Relaxed surfaces of NaO (Immm)

Miller indices refer to the conventional cell with roughly a = 3.4 Å, b = 5.8 Å, c = 5.2 Å. A slab's termination, or an adsorbate's site, needn't be the most stable one. Unless it was free, the lattice is the bulk crystal's, which may come from another functional.

A (011) slab (8 Na and 8 O atoms), relaxed in r2SCAN:
16
Lattice="3.5435 0 0 1.7718 3.8625 0 0 0 27.8548" pbc="T T F"
Na 3.544 1.286 7.421
O 1.772 2.773 7.639
O 1.772 1.865 8.87
Na 3.544 3.405 9.129
Na 1.772 2.103 11.183
O 3.544 3.65 11.448
O 3.544 2.701 12.636
Na 3.544 0.386 12.901
Na 3.544 2.949 14.954
O 3.544 0.634 15.219
O 1.772 3.547 16.407
Na 1.772 1.232 16.672
Na 1.772 3.792 18.726
O 1.772 1.47 18.985
O 1.772 0.562 20.216
Na 3.544 2.049 20.434

A (013) slab (14 Na and 14 O atoms), relaxed in r2SCAN:
28
Lattice="3.5435 0 0 1.7718 9.3529 0 0 0 25.6345" pbc="T T F"
O 1.772 8.752 7.5
Na 3.544 7.303 7.793
Na 1.772 0.478 8.443
O 3.544 5.291 9.001
O 1.772 8.417 8.991
Na 1.772 3.934 9.374
Na 1.772 6.495 10.117
O 1.772 1.865 10.413
O 3.544 4.997 10.5
Na 3.544 0.323 10.872
Na 3.544 2.985 11.61
O 1.772 1.5 11.898
O 1.772 7.688 12.088
Na 3.544 6.147 12.503
Na 3.544 8.806 13.132
O 1.772 7.266 13.547
O 3.544 4.101 13.736
Na 1.772 2.616 14.024
Na 1.772 5.277 14.762
O 1.772 0.603 15.134
O 3.544 3.735 15.222
Na 1.772 8.458 15.518
Na 3.544 1.666 16.26
O 1.772 0.309 16.634
O 1.772 6.536 16.644
Na 3.544 5.122 17.192
Na 3.544 7.65 17.841
O 1.772 6.201 18.135

A (011) slab (6 Na and 6 O atoms), relaxed in r2SCAN:
12
Lattice="3.5435 0 0 1.7718 3.8625 0 0 0 24.0834" pbc="T T F"
Na 3.544 1.297 7.411
O 1.772 2.786 7.633
O 1.772 1.879 8.864
Na 3.544 3.418 9.126
Na 1.772 2.107 11.179
O 3.544 3.657 11.447
O 3.544 2.707 12.636
Na 3.544 0.394 12.905
Na 3.544 2.945 14.957
O 3.544 0.622 15.219
O 1.772 3.578 16.45
Na 1.772 1.204 16.673
